Relaxed structures from a DFT study of Si2Cl6 adsorbed on bare MgO(100)

They can include metastable forms and reference structures, such as a clean host or a free molecule. Learned potentials proposed many of the starting structures, and made any amorphous part.

A slab (Cl6Mg48O48Si2), relaxed in r2SCAN+rVV10 with the first 32 atoms held:
104
Lattice="11.8655 0 0 0 11.8655 0 0 0 25" pbc="T T F"
O 1.464 1.476 5
O 4.431 1.476 5
O 7.397 1.476 5
O 10.364 1.476 5
Mg 2.948 2.96 5.04
Mg 5.915 2.96 5.04
Mg 8.881 2.96 5.04
Mg 11.847 2.96 5.04
O 1.464 4.442 5
O 4.431 4.442 5
O 7.397 4.442 5
O 10.364 4.442 5
Mg 2.948 5.926 5.04
Mg 5.915 5.926 5.04
Mg 8.881 5.926 5.04
Mg 11.847 5.926 5.04
O 1.464 7.408 5
O 4.431 7.408 5
O 7.397 7.408 5
O 10.364 7.408 5
Mg 2.948 8.892 5.04
Mg 5.915 8.892 5.04
Mg 8.881 8.892 5.04
Mg 11.847 8.892 5.04
O 1.464 10.375 5
O 4.431 10.375 5
O 7.397 10.375 5
O 10.364 10.375 5
Mg 2.948 11.859 5.04
Mg 5.915 11.859 5.04
Mg 8.881 11.859 5.04
Mg 11.847 11.859 5.04
Mg 4.418 10.389 7.044
O 8.879 0.002 7.102
O 11.836 0.009 7.092
Mg 1.466 1.477 7.129
Mg 7.397 1.474 7.133
Mg 10.365 1.484 7.109
O 2.953 2.958 7.119
O 5.923 2.958 7.117
O 8.883 2.96 7.11
O 11.846 2.963 7.107
Mg 1.462 4.433 7.125
Mg 4.434 4.437 7.143
Mg 7.41 4.432 7.121
Mg 10.367 4.439 7.114
O 8.881 5.923 7.109
O 11.847 5.918 7.104
Mg 1.456 7.397 7.13
Mg 4.425 7.399 7.065
Mg 7.41 7.401 7.128
Mg 10.37 7.409 7.11
O 8.877 8.891 7.095
O 11.848 8.89 7.103
Mg 1.448 10.402 7.118
Mg 7.405 10.396 7.119
Mg 10.366 10.381 7.108
Mg 4.435 1.457 7.154
O 2.978 5.947 7.157
O 5.896 5.954 7.157
O 2.998 8.891 7.199
O 5.848 8.894 7.195
O 2.975 11.831 7.15
O 5.888 11.82 7.161
O 1.399 10.437 9.119
O 7.426 10.382 9.142
Mg 11.827 0.009 9.19
O 1.443 1.508 9.211
O 4.457 1.455 9.214
O 7.426 1.493 9.236
O 10.364 1.48 9.219
Mg 2.954 2.943 9.216
Mg 5.921 2.949 9.209
Mg 8.898 2.959 9.206
Mg 11.844 2.96 9.203
O 1.448 4.418 9.223
O 4.446 4.436 9.225
O 7.43 4.424 9.219
O 10.368 4.447 9.225
Mg 8.907 5.927 9.2
Mg 11.836 5.922 9.197
O 1.448 7.369 9.163
O 7.419 7.418 9.18
O 10.365 7.413 9.217
Mg 8.911 8.898 9.181
Mg 11.811 8.908 9.218
O 10.352 10.38 9.212
Mg 8.901 11.864 9.194
Mg 2.872 5.828 9.31
Mg 6.013 5.834 9.283
Mg 2.701 8.935 9.296
Mg 6.071 8.93 9.252
Mg 2.861 0.068 9.389
Mg 6.004 0.067 9.41
O 4.498 7.361 9.671
O 4.304 10.187 9.865
Si 4.547 7.589 11.343
Cl 2.026 9.111 11.687
Si 4.228 9.995 11.666
Cl 6.255 10.926 11.811
Cl 3.23 0.12 11.874
Cl 3.18 6.117 11.998
Cl 6.315 6.606 11.97
Cl 4.267 9.66 13.8
